Relaxed surfaces of LaY2Al3O9 (Pnma)

Miller indices refer to the conventional cell with roughly a = 5.3 Å, b = 7.5 Å, c = 15.8 Å. A slab's termination, or an adsorbate's site, needn't be the most stable one. Unless it was free, the lattice is the bulk crystal's, which may come from another functional.

A (123) slab (48 Al, 16 La, 144 O and 32 Y atoms), relaxed in r2SCAN:
240
Lattice="12.9962 0 0 0.0499 18.262 0 0 0 25.973" pbc="T T F"
O 12.085 2.819 7.977
O 12.102 12.058 7.974
O 7.206 1.817 8.082
O 3.086 4.928 8.082
O 8.005 5.881 8.1
O 11.643 7.756 8.077
O 7.178 10.947 8.092
O 3.097 14.064 8.079
O 7.91 14.921 8.129
O 11.623 16.844 8.07
O 3.639 18.071 8.095
O 3.525 8.832 8.155
O 3.249 11.423 8.745
La 1.126 12.899 8.713
La 1.064 3.756 8.787
O 7.461 17.527 8.831
La 11.789 0.694 8.882
O 3.114 2.366 8.949
O 11.793 5.331 8.854
O 7.259 8.459 8.938
La 11.861 9.864 8.883
Y 5.439 0.711 8.956
Y 7.603 3.8 9.003
Y 9.843 6.716 8.965
Y 5.34 9.846 9.02
O 9.781 11.269 9.001
Y 9.729 15.84 9.047
Y 3.296 16.03 9.004
Al 2.353 0.654 9.112
Al 8.39 0.833 9.062
O 9.685 2.264 9.059
Al 10.98 3.703 9.116
Al 4.196 3.934 9.102
O 5.678 5.091 9.067
Al 6.694 6.701 9.077
Y 3.118 6.874 9.109
Al 8.377 9.994 9.056
Al 10.934 12.816 9.132
Y 7.458 12.905 9.072
Al 4.164 12.999 9.126
O 11.66 14.527 9.106
Al 6.693 15.845 9.12
O 1.281 17.28 9.066
Al 12.797 6.866 9.172
O 1.109 8.291 9.241
Al 2.363 9.802 9.16
O 5.495 14.373 9.214
Al 12.821 16.031 9.15
O 0.846 1.465 9.944
O 1.145 5.819 9.988
O 9.682 8.781 9.993
O 1.008 10.851 9.972
O 5.473 11.939 10.029
O 5.29 16.879 9.994
O 9.783 17.99 9.978
O 5.358 2.726 10.083
O 9.634 4.682 10.067
O 5.126 7.463 10.07
O 9.451 13.612 10.053
O 1.049 14.877 10.071
O 7.637 1.336 10.619
O 11.866 3.29 10.646
O 7.75 10.637 10.628
O 3.113 0.274 10.692
O 3.55 4.579 10.677
O 7.503 6.281 10.654
O 12.007 7.291 10.735
O 3.205 9.455 10.69
O 11.838 12.405 10.667
O 3.352 13.417 10.686
O 7.528 15.404 10.658
O 12.23 16.697 10.715
O 3.165 15.998 11.338
O 7.462 3.843 11.363
O 11.892 9.835 11.381
Y 5.546 5.302 11.534
Y 1.225 17.473 11.548
O 11.716 0.854 11.642
Al 0.039 2.225 11.61
Al 6.448 2.295 11.643
Y 3.366 2.373 11.607
Al 2.114 5.302 11.627
O 2.903 7.018 11.597
Al 6.418 11.407 11.65
La 9.783 11.372 11.627
Y 12.061 14.489 11.625
Al 4.346 17.448 11.626
La 9.69 2.199 11.659
O 1.361 3.562 11.68
Al 8.657 5.254 11.686
Y 0.933 8.251 11.739
Al 4.293 8.321 11.653
Al 10.83 8.311 11.73
La 7.611 8.376 11.658
O 5.583 9.709 11.655
Al 12.996 11.342 11.656
O 7.302 13.072 11.692
Y 5.325 14.314 11.697
Al 2.139 14.427 11.651
Al 8.684 14.395 11.674
O 10.026 15.762 11.659
La 7.534 17.457 11.706
Al 10.877 17.468 11.692
O 5.406 0.71 11.833
Y 11.755 5.255 11.82
Y 3.089 11.406 11.79
O 9.81 6.735 11.969
O 1.101 12.869 11.991
O 1.063 1.122 12.713
O 5.265 3.289 12.713
O 9.851 4.263 12.745
O 0.714 5.994 12.719
O 1.205 10.311 12.653
O 5.051 12.127 12.702
O 0.963 15.487 12.692
O 5.483 16.378 12.707
O 9.516 18.215 12.735
O 5.419 7.216 12.75
O 9.649 9.304 12.775
O 9.77 13.369 12.805
O 7.527 1.833 13.223
O 3.095 4.786 13.228
O 3.48 9.096 13.238
O 3.226 13.942 13.168
O 3.347 18.007 13.198
O 12.232 3.055 13.254
O 7.681 5.76 13.26
O 11.883 7.927 13.26
O 7.513 10.933 13.265
O 12.033 11.823 13.281
O 7.945 15.183 13.271
O 11.791 17 13.32
O 3.137 2.314 14.004
O 11.895 14.442 13.982
O 7.54 8.339 14.14
Al 2.116 0.738 14.243
Y 12.013 0.798 14.234
Y 1.191 3.794 14.153
Y 9.907 15.905 14.183
La 5.335 0.673 14.315
Al 8.653 0.728 14.32
Al 10.832 3.747 14.346
Al 4.289 3.795 14.287
O 11.585 5.487 14.293
La 3.256 6.85 14.314
Al 6.498 6.754 14.33
O 1.23 8.195 14.331
Al 2.119 9.843 14.281
La 5.462 9.854 14.267
Al 8.65 9.863 14.347
O 2.97 11.549 14.314
Y 0.935 12.822 14.347
Al 4.313 12.916 14.299
Al 10.857 12.884 14.322
Y 7.671 12.997 14.276
O 5.694 14.239 14.281
La 3.213 15.939 14.346
Al 6.579 15.904 14.323
Al 12.996 15.969 14.317
O 7.413 17.602 14.318
O 10.043 2.031 14.376
Y 7.4 3.747 14.439
Y 9.58 6.676 14.366
Al 12.907 6.824 14.363
Y 11.771 9.838 14.425
O 5.484 5.206 14.61
O 9.831 11.313 14.635
O 1.105 17.476 14.592
O 0.94 1.758 15.238
O 5.444 2.768 15.319
O 9.396 4.47 15.296
O 1.08 5.759 15.327
O 9.833 8.775 15.281
O 0.766 10.614 15.258
O 5.468 11.907 15.315
O 9.644 13.894 15.287
O 1.158 14.906 15.306
O 5.246 16.674 15.345
O 9.791 17.856 15.283
O 5.31 7.713 15.354
O 7.82 1.586 15.903
O 3.312 4.367 15.906
O 7.588 6.323 15.89
O 11.947 12.433 15.902
O 3.545 13.698 15.92
O 7.523 15.372 15.944
O 3.264 0.268 15.98
O 11.801 3.23 15.985
O 12.101 7.584 16.029
O 3.213 9.321 15.995
O 7.706 10.431 15.979
O 11.988 16.459 16.001
O 11.837 0.758 16.732
Al 0.15 2.183 16.801
Al 0.175 11.28 16.823
O 7.501 12.938 16.759
Al 8.832 14.312 16.847
Al 2.062 14.495 16.841
Al 10.633 17.509 16.813
Y 9.829 2.175 16.864
Al 6.252 2.348 16.896
O 7.268 3.958 16.906
Al 8.75 5.115 16.871
Al 1.966 5.346 16.857
O 3.261 6.785 16.914
Al 4.556 8.216 16.911
Al 10.593 8.395 16.861
O 11.715 10.031 16.907
Y 3.268 11.471 16.926
Al 6.303 11.466 16.853
O 1.336 12.784 16.867
Y 5.538 14.406 16.901
Al 4.619 17.317 16.917
O 5.688 0.59 17.035
Y 3.103 2.333 17.008
Y 5.344 5.249 16.97
O 9.833 6.683 17.024
Y 7.507 8.338 17.017
Y 9.7 11.281 16.969
O 3.215 16.042 16.972
Y 7.656 17.465 16.953
O 1.153 3.718 17.119
La 1.157 8.355 17.091
O 5.535 9.784 17.141
La 1.136 17.447 17.09
La 11.882 5.293 17.186
O 9.747 15.888 17.228
La 11.87 14.412 17.26
O 9.421 0.216 17.818
O 5.086 12.389 17.844
O 1.303 1.293 17.896
O 4.941 3.168 17.873
O 9.86 4.121 17.891
O 5.741 7.232 17.891
O 9.357 9.24 17.878
O 1.373 10.467 17.903
O 9.899 13.247 17.893
O 5.819 16.364 17.881
O 0.861 6.23 17.996
O 0.894 15.253 17.999

A (100) slab (24 Al, 8 La, 72 O and 16 Y atoms), relaxed in r2SCAN:
120
Lattice="7.4745 0 0 0 15.7916 0 0 0 25.976" pbc="T T F"
O 3.748 4.143 7.958
O 7.464 4.143 7.958
O 0.18 9.572 8.052
O 3.557 9.572 8.052
O 0.103 14.851 8.185
O 3.634 14.851 8.185
La 5.606 10.56 8.413
La 1.869 5.214 8.812
O 1.869 7.561 8.819
O 1.869 12.763 8.795
O 1.869 2.222 8.865
Y 5.606 4.938 8.925
Y 5.606 15.621 8.908
O 5.606 2.624 9.015
Al 0.054 2.685 9.045
Al 3.683 2.685 9.045
O 5.606 13.365 9.028
Al 0.09 8.089 9.087
Al 3.648 8.089 9.087
O 5.606 8.269 9.059
Y 1.869 10.538 9.171
Al 0.127 13.304 9.153
Al 3.61 13.304 9.153
Y 1.869 15.738 9.205
O 4.043 6.417 9.918
O 7.169 6.417 9.918
O 3.953 11.638 10.029
O 7.259 11.638 10.029
O 3.929 1.109 10.104
O 7.283 1.109 10.104
O 0.145 3.757 10.51
O 3.592 3.757 10.51
O 0.316 8.966 10.657
O 3.421 8.966 10.657
O 0.355 14.217 10.704
O 3.382 14.217 10.704
Y 5.606 7.866 11.314
Y 5.606 2.506 11.398
Al 0.011 5.315 11.523
Al 3.726 5.315 11.523
O 1.869 5.626 11.508
O 1.869 10.949 11.538
La 5.606 13.012 11.5
O 5.606 4.933 11.562
Al 0.05 10.521 11.648
Al 3.687 10.521 11.648
O 5.606 15.439 11.644
O 1.869 0.312 11.653
O 5.606 10.178 11.731
Al 0.037 15.774 11.696
Al 3.7 15.774 11.696
La 1.869 2.649 11.797
Y 1.869 7.922 11.954
Y 1.869 13.172 12.096
O 4.004 6.805 12.654
O 7.208 6.805 12.654
O 4.091 1.497 12.762
O 7.121 1.497 12.762
O 3.896 12.028 12.836
O 7.315 12.028 12.836
O 0.159 4.132 13.14
O 3.578 4.132 13.14
O 0.353 9.393 13.214
O 3.384 9.393 13.214
O 0.267 14.701 13.322
O 3.471 14.701 13.322
Y 5.606 5.276 13.88
Y 5.606 0.026 14.022
O 1.869 2.283 14.245
La 5.606 10.545 14.179
Al 3.788 2.625 14.328
Al 7.424 2.625 14.328
O 1.869 7.543 14.332
Al 3.775 7.878 14.28
Al 7.437 7.878 14.28
O 5.606 8.208 14.323
O 5.606 3.053 14.438
O 1.869 12.829 14.414
La 1.869 5.116 14.476
Al 3.749 13.211 14.453
Al 7.463 13.211 14.453
O 5.606 13.522 14.468
Y 1.869 10.402 14.578
Y 1.869 15.762 14.662
O 4.053 1.07 15.319
O 7.158 1.07 15.319
O 4.092 6.321 15.272
O 7.12 6.321 15.272
O 3.882 11.653 15.466
O 7.329 11.653 15.466
O 0.215 3.742 15.947
O 3.522 3.742 15.947
O 0.191 9.004 15.872
O 3.546 9.004 15.872
O 0.306 14.313 16.058
O 3.431 14.313 16.058
Y 5.606 2.643 16.805
Al 3.864 5.408 16.823
Al 7.348 5.408 16.823
Y 5.606 7.842 16.771
Al 3.827 0.193 16.889
Al 7.385 0.193 16.889
O 1.869 0.373 16.916
O 1.869 5.469 16.948
Al 3.791 10.581 16.931
Al 7.421 10.581 16.931
O 1.869 10.52 16.961
Y 1.869 7.725 17.068
O 5.606 10.118 17.111
Y 1.869 12.834 17.051
O 5.606 4.867 17.181
La 5.606 13.11 17.164
O 5.606 15.457 17.157
La 1.869 2.664 17.563
O 3.84 6.955 17.791
O 7.371 6.955 17.791
O 3.917 1.676 17.924
O 7.295 1.676 17.924
O 0.011 12.039 18.018
O 3.727 12.039 18.018

A (001) slab (12 Al, 4 La, 36 O and 8 Y atoms), relaxed in r2SCAN:
60
Lattice="5.3158 0 0 0 7.4745 0 0 0 31.1062" pbc="T T F"
O 4.245 3.746 8.054
O 4.245 7.466 8.054
La 5.311 1.869 8.749
O 2.594 5.606 8.836
Y 5.021 5.606 9.047
Al 2.764 3.793 9.129
Al 2.764 7.418 9.129
O 2.587 1.869 9.2
O 1.102 3.95 10.025
O 1.102 7.262 10.025
O 3.725 3.995 10.652
O 3.725 7.216 10.652
O 5.171 1.869 11.188
Y 2.363 5.606 11.514
Al 0.006 0.054 11.587
Al 0.006 3.683 11.587
Y 2.902 1.869 11.687
O 0.121 5.606 11.853
O 1.531 0.301 12.706
O 1.531 3.437 12.706
O 4.216 0.355 13.134
O 4.216 3.382 13.134
O 2.71 5.606 13.818
Al 2.696 0.026 14.223
Y 0.248 1.869 14.236
Al 2.696 3.712 14.223
La 5.217 5.606 14.226
O 2.561 1.869 14.607
O 1.183 3.95 15.378
O 1.183 7.262 15.378
O 3.841 3.95 15.728
O 3.841 7.262 15.728
O 5.219 1.869 16.499
Al 0.038 0.026 16.883
Y 2.906 1.869 16.87
Al 0.038 3.712 16.883
La 2.559 5.606 16.88
O 0.052 5.606 17.288
O 1.558 0.355 17.972
O 1.558 3.382 17.972
O 4.189 0.301 18.4
O 4.189 3.437 18.4
O 2.779 5.606 19.253
Y 0.244 1.869 19.42
Al 2.664 0.054 19.519
Al 2.664 3.683 19.519
Y 5.021 5.606 19.592
O 2.513 1.869 19.918
O 1.067 3.995 20.454
O 1.067 7.216 20.454
O 3.76 3.95 21.081
O 3.76 7.262 21.081
O 5.245 1.869 21.907
Al 0.106 3.793 21.977
Al 0.106 7.418 21.977
Y 2.363 5.606 22.06
O 5.252 5.606 22.27
La 2.653 1.869 22.357
O 1.588 3.746 23.052
O 1.588 7.466 23.052

A (123) slab (48 Al, 16 La, 144 O and 32 Y atoms), relaxed in r2SCAN:
240
Lattice="12.9962 0 0 0.0499 18.262 0 0 0 26.4569" pbc="T T F"
O 1.089 10.311 7.859
O 7.707 5.934 8.212
O 8.578 10.873 8.243
O 2.942 13.804 8.231
O 7.77 14.931 8.201
O 7.282 1.63 8.288
O 2.766 4.733 8.332
O 11.759 7.791 8.289
O 3.505 8.559 8.286
O 11.744 17.081 8.337
O 3.746 17.903 8.319
O 12.138 2.646 8.448
O 11.936 11.957 8.397
Y 1.254 12.34 8.575
La 9.798 6.69 8.877
O 11.829 5.209 8.978
Al 2.231 9.595 9.029
Y 12.289 9.808 8.96
O 3.307 11.256 9.043
La 7.555 12.769 8.952
La 9.715 15.931 9.036
O 7.511 17.444 9.027
O 2.891 2.25 9.12
La 7.458 3.728 9.112
O 7.042 8.491 9.148
Y 5.501 0.551 9.166
O 5.37 5.122 9.218
Y 3.23 15.81 9.21
O 1.357 17.28 9.225
Al 2.394 0.501 9.254
Y 0.956 3.618 9.287
Al 3.989 3.801 9.284
Y 3.04 6.654 9.344
Al 6.508 6.691 9.332
Al 4.135 12.912 9.284
O 5.337 14.438 9.291
O 11.781 14.649 9.325
Al 6.664 15.814 9.344
Al 8.424 0.739 9.4
Y 11.762 0.716 9.422
Al 10.966 3.626 9.441
Al 12.764 6.755 9.404
Y 5.035 9.589 9.42
Al 8.356 9.661 9.407
Al 12.901 16.128 9.368
O 9.708 2.16 9.503
Al 11.155 13.025 9.485
O 1.068 8.164 9.573
O 5.566 11.825 10.079
O 9.494 13.4 10.063
O 5.295 2.628 10.208
O 9.596 4.708 10.238
O 1.046 5.702 10.294
O 5.022 7.411 10.33
O 9.578 8.666 10.259
O 0.929 10.939 10.349
O 1.101 14.976 10.33
O 9.8 17.96 10.263
O 0.743 1.361 10.405
O 5.414 16.856 10.353
O 3.161 9.244 10.771
O 3.341 13.411 10.82
O 3.149 0.129 10.859
O 7.569 1.142 10.933
O 3.339 4.46 10.855
O 7.442 6.335 10.874
O 11.915 7.193 10.93
O 7.896 10.545 10.891
O 7.584 15.41 10.859
O 12.262 16.829 10.933
O 11.776 3.304 10.998
O 11.657 12.476 11.067
O 11.745 9.86 11.449
O 3.219 15.925 11.527
O 7.487 3.72 11.619
Al 10.75 8.299 11.827
O 5.641 9.594 11.847
Al 6.5 11.335 11.838
Al 12.907 11.362 11.836
Al 2.141 14.411 11.829
O 10.068 15.628 11.842
Y 1.289 17.455 11.78
O 11.457 0.909 11.924
La 3.203 2.214 11.898
Al 6.408 2.164 11.939
Al 2.019 5.237 11.922
La 5.371 5.248 11.852
Al 8.603 5.226 11.855
O 2.873 6.914 11.907
Y 0.9 8.182 11.923
Al 4.237 8.223 11.916
La 3.026 11.297 11.859
O 7.405 12.973 11.877
La 5.361 14.318 11.884
Al 8.683 14.366 11.892
Y 12.168 14.599 11.864
Al 4.34 17.356 11.889
Al 10.768 17.425 11.887
Y 9.526 2.131 11.991
Al 12.886 2.187 11.974
O 1.181 3.565 11.98
Y 7.647 8.339 11.954
Y 9.813 11.36 11.958
Y 7.385 17.379 12.042
Y 11.707 5.229 12.114
O 5.374 0.618 12.249
O 9.685 6.74 12.241
O 1.011 12.931 12.178
O 9.593 9.317 12.942
O 5.112 12.033 12.877
O 0.982 1.057 13.048
O 5.291 3.211 12.991
O 9.761 4.197 12.955
O 0.679 5.98 13.001
O 1.043 10.232 12.953
O 9.646 13.256 13.04
O 1.016 15.497 13.002
O 5.527 16.41 12.992
O 9.341 18.052 12.984
O 5.336 7.221 13.077
O 7.549 1.771 13.417
O 11.859 7.806 13.38
O 3.217 13.97 13.408
O 3.156 4.795 13.503
O 7.602 5.71 13.515
O 3.52 9.047 13.456
O 7.434 10.83 13.502
O 11.904 11.816 13.466
O 7.905 15.237 13.473
O 11.718 16.879 13.465
O 3.233 17.792 13.455
O 12.083 2.994 13.58
O 7.51 8.287 14.216
O 11.821 14.409 14.208
O 3.188 2.096 14.279
Y 5.488 9.798 14.343
Y 9.861 15.91 14.415
Y 7.383 3.667 14.499
Y 9.548 6.688 14.503
Y 3.299 6.845 14.534
Al 12.958 6.804 14.54
O 1.326 8.113 14.55
Al 2.18 9.79 14.535
O 3.018 11.462 14.477
Al 4.309 12.84 14.483
Y 7.67 12.896 14.466
Al 10.787 12.863 14.518
O 5.738 14.118 14.533
Y 5.027 0.428 14.593
Al 2.058 0.616 14.628
Al 8.512 0.661 14.565
La 11.834 0.709 14.573
O 9.79 2.054 14.58
La 1.173 3.73 14.598
Al 4.288 3.665 14.621
Al 10.696 3.692 14.619
O 11.554 5.433 14.609
Al 6.445 6.728 14.63
Al 8.592 9.801 14.602
La 11.824 9.779 14.605
La 0.996 12.813 14.559
Al 6.477 15.864 14.57
Al 12.905 15.933 14.568
O 7.177 17.661 14.615
Y 2.96 15.834 14.677
O 9.708 11.307 14.837
O 1.03 17.364 14.93
O 5.45 5.167 15.008
O 5.538 2.551 15.39
O 5.281 7.834 15.527
O 5.419 11.723 15.459
O 9.626 13.885 15.524
O 4.983 16.46 15.524
O 0.858 1.616 15.637
O 9.299 4.482 15.566
O 9.753 8.692 15.582
O 0.86 10.567 15.602
O 1.05 14.898 15.598
O 9.661 17.879 15.598
O 1.038 5.783 15.685
O 3.098 0.051 16.127
O 3.27 4.088 16.108
O 12.173 7.616 16.127
O 3.456 13.666 16.052
O 11.831 16.433 16.104
O 7.618 6.361 16.198
O 3.153 9.325 16.163
O 7.599 10.319 16.219
O 11.9 12.399 16.249
O 7.445 15.329 16.194
O 7.701 1.627 16.393
O 11.63 3.202 16.378
O 3.131 6.863 16.884
Al 6.04 2.002 16.972
Y 12.16 5.438 17.036
Al 6.229 11.401 17.016
O 7.487 12.867 16.954
Y 5.433 14.311 17.035
O 5.414 0.378 17.132
Al 8.839 5.366 17.05
Al 4.431 8.272 17.053
Al 10.687 8.336 17.124
Y 1.159 8.373 17.113
Al 8.771 14.288 17.057
Al 4.344 17.161 17.089
Al 10.581 17.475 17.113
O 11.858 0.589 17.166
Al 0.064 2.115 17.173
O 11.825 9.905 17.239
Al 0.21 11.226 17.173
Y 3.243 11.409 17.17
Al 1.805 14.526 17.203
O 2.892 16.009 17.232
Y 1.019 17.479 17.246
O 10.153 6.536 17.309
La 9.737 11.299 17.345
O 1.308 12.777 17.337
Y 11.694 14.476 17.291
O 0.892 3.771 17.414
Al 1.968 5.432 17.428
O 9.734 15.845 17.43
La 7.53 17.358 17.42
La 9.64 2.258 17.505
Y 4.906 5.219 17.497
O 5.366 9.818 17.479
La 7.397 8.337 17.579
Y 2.945 2.687 17.882
O 5.057 12.381 18.009
O 5.259 3.07 18.06
O 1.433 10.294 18.125
O 0.503 15.386 18.137
O 5.501 16.208 18.12
O 1.257 1.223 18.226
O 8.618 4.154 18.214
O 0.694 6.468 18.171
O 5.436 7.236 18.168
O 9.488 9.093 18.245
O 9.913 13.397 18.168
O 9.425 0.096 18.256
O 3.11 4.716 18.598

A (120) slab (48 Al, 16 La, 144 O and 32 Y atoms), relaxed in r2SCAN:
240
Lattice="12.9962 0 0 0 15.7916 0 0 0 27.7125" pbc="T T F"
O 1.168 0.161 7.58
O 7.516 4.565 7.702
O 1.296 5.663 7.691
O 1.094 11.103 7.701
O 7.571 14.942 7.941
O 7.644 9.641 8.048
La 3.204 10.568 8.206
La 9.556 5.3 8.341
Y 3.047 0.012 8.512
O 9.576 2.129 8.585
Y 3.097 5.073 8.628
Al 12.902 0.045 8.714
O 5.176 1.257 8.717
O 2.865 2.865 8.687
Al 6.325 5.315 8.691
Al 12.97 5.315 8.718
O 9.463 7.481 8.68
O 2.953 8.39 8.703
Al 12.829 10.54 8.724
O 5.394 11.96 8.746
O 9.4 12.757 8.659
O 3.118 13.627 8.668
Y 9.452 15.747 8.674
O 5.16 6.602 8.784
Y 9.492 10.596 8.766
Al 6.349 15.765 8.831
O 11.667 4.141 8.89
O 11.502 9.402 8.932
Al 6.422 10.562 8.861
O 11.533 14.741 9.004
O 5.331 3.991 9.364
O 12.233 6.765 9.428
O 12.008 11.968 9.364
O 12.285 1.515 9.452
O 5.396 9.341 9.603
O 5.468 14.558 9.736
Al 10.846 2.654 9.839
La 7.542 2.783 9.843
La 1.168 13.053 9.845
Al 4.274 2.5 9.883
Al 4.266 7.877 9.929
Al 10.791 7.897 9.893
Y 7.54 8.04 9.95
Al 10.711 13.196 9.893
Y 7.483 13.282 9.947
O 7.503 5.745 10.018
Y 1.262 7.855 10.032
Al 4.333 13.092 9.986
O 7.568 0.492 10.072
Y 1.178 2.616 10.129
O 0.908 10.074 10.131
O 7.565 11.065 10.124
O 0.976 15.394 10.146
O 0.961 4.843 10.153
O 3.085 6.423 10.436
O 3.196 11.558 10.393
O 3.162 1.067 10.541
O 9.512 3.913 10.551
O 9.375 14.429 10.616
O 9.403 9.14 10.664
O 10.069 1.189 10.981
O 3.241 3.843 11.03
O 10.059 6.466 11.014
O 9.917 11.746 10.977
O 3.209 8.995 11.262
O 3.252 14.24 11.256
O 5.424 2.19 11.441
O 5.458 7.543 11.433
Y 11.985 0.062 11.528
O 11.849 3.079 11.518
Al 8.674 5.304 11.532
Y 11.952 5.339 11.54
O 5.452 12.652 11.466
O 11.834 13.594 11.547
Al 8.615 0.069 11.583
La 5.273 5.239 11.63
Al 2.122 5.286 11.611
O 11.815 8.258 11.574
Al 2.118 10.514 11.623
Al 8.56 10.569 11.63
La 11.887 10.577 11.596
Al 2.113 15.717 11.649
Y 5.124 10.421 11.743
Y 5.149 15.677 11.775
O 0.971 1.427 12.008
O 0.999 6.752 12.032
O 1.05 12.041 12.023
O 7.331 4.079 12.128
O 7.195 9.371 12.136
O 7.214 14.656 12.183
O 7.902 1.499 12.534
O 7.876 6.737 12.464
O 1.09 4.062 12.587
O 7.778 11.971 12.562
O 1.065 9.414 12.741
O 1.058 14.658 12.758
Y 9.9 2.596 12.886
Y 9.859 7.846 12.912
Al 6.512 2.623 13.021
Al 6.467 7.873 13.008
O 3.272 10.954 13.049
Al 6.403 13.131 13.034
La 9.759 13.172 13.012
O 3.26 0.302 13.104
La 3.164 2.631 13.124
Al 12.961 2.643 13.051
O 9.663 4.853 13.099
O 3.244 5.692 13.07
Al 12.943 7.939 13.091
O 9.678 10.129 13.127
Al 12.957 13.193 13.105
O 9.66 15.492 13.123
Y 3.018 7.973 13.263
Y 2.998 13.198 13.264
O 11.82 1.204 13.51
O 11.801 6.479 13.511
O 5.159 3.786 13.71
O 5.042 9.014 13.744
O 11.844 11.753 13.654
O 5.024 14.281 13.711
O 5.68 1.118 13.968
O 5.698 6.385 14.001
O 5.563 11.682 14.002
O 11.874 3.857 14.058
O 11.898 9.1 14.202
O 11.917 14.375 14.201
Y 7.704 0.077 14.449
Y 7.724 5.302 14.449
Al 10.775 0.043 14.621
O 1.044 2.233 14.586
Al 10.761 5.297 14.608
O 1.062 7.596 14.59
O 7.462 8.198 14.608
La 7.558 10.526 14.588
O 1.059 12.749 14.613
O 7.478 13.588 14.642
O 7.45 3.059 14.663
Al 4.319 5.235 14.679
La 0.963 5.276 14.7
Al 4.21 10.519 14.692
Al 10.758 10.539 14.661
Al 4.255 15.769 14.704
Y 0.822 10.492 14.827
Y 0.863 15.742 14.801
O 9.657 1.519 14.972
O 9.664 6.762 14.954
O 9.632 11.958 15.125
O 2.944 4.075 15.15
O 2.82 9.395 15.179
O 2.846 14.633 15.248
O 3.508 6.761 15.53
O 3.527 1.475 15.576
O 3.391 11.974 15.585
O 9.672 4.145 15.69
O 9.751 9.323 15.705
O 9.723 14.648 15.68
Y 5.573 7.781 15.938
Y 5.598 2.525 15.969
O 11.904 0.362 16.138
Al 8.604 2.619 16.09
Al 2.162 2.673 16.082
La 11.831 2.681 16.117
Al 8.609 7.821 16.064
Al 2.107 7.964 16.13
La 5.449 13.135 16.083
Al 8.6 13.182 16.101
O 5.27 4.756 16.247
O 11.884 5.698 16.166
Y 11.734 7.958 16.185
O 11.869 10.975 16.194
Al 2.048 13.199 16.18
Y 11.767 13.235 16.173
O 5.298 10.086 16.271
O 5.264 15.439 16.279
O 7.513 1.099 16.45
O 7.47 6.345 16.457
O 0.805 3.851 16.735
O 0.653 9.085 16.731
O 7.481 11.739 16.682
O 0.663 14.361 16.698
O 1.319 1.244 17.048
O 1.347 6.533 17.096
O 7.56 8.963 17.171
O 1.21 11.808 17.161
O 7.526 3.662 17.319
O 7.637 14.319 17.276
O 9.814 2.178 17.582
O 3.157 3.169 17.589
O 9.746 7.498 17.567
O 3.154 8.388 17.64
Y 9.544 10.512 17.584
O 9.761 12.739 17.56
Al 6.389 5.196 17.726
O 3.219 13.641 17.695
Y 9.46 15.751 17.68
Al 12.927 0.001 17.819
Y 3.182 0.144 17.763
Al 0.011 5.301 17.819
Y 3.239 5.386 17.765
Al 6.448 10.395 17.83
Al 6.456 15.773 17.784
La 9.554 5.157 17.868
Al 12.872 10.55 17.873
La 3.18 10.678 17.869
O 5.254 6.662 17.976
O 5.326 1.445 18.109
O 11.71 4.072 18.348
O 11.433 9.411 18.261
O 5.391 11.887 18.348
O 11.485 14.661 18.284
O 12.186 6.845 18.708
O 12.216 1.506 18.78
O 12.051 12.036 18.823
Y 1.23 2.7 18.947
Al 4.3 2.666 18.852
Al 4.373 7.869 18.882
O 5.562 14.498 18.928
O 7.769 0.494 19.01
Al 10.89 2.644 18.989
O 5.328 4.064 18.967
O 7.604 5.731 19.044
Y 1.27 7.851 19.039
Al 10.816 7.941 18.998
O 5.546 9.153 18.995
O 7.857 10.761 19.025
Al 4.397 13.21 19.022
Al 10.748 13.211 18.994
O 1.259 15.377 19.032
O 1.322 4.861 19.054
O 1.146 10.024 19.127
Y 7.625 12.968 19.085
Y 7.675 7.908 19.201
La 1.166 13.196 19.372
La 7.518 2.672 19.506
O 3.078 1.745 19.664
O 3.151 7.046 19.772
O 9.628 3.207 20.012
O 3.206 12.461 20.011
O 9.426 13.559 20.022
O 9.554 8.056 20.132
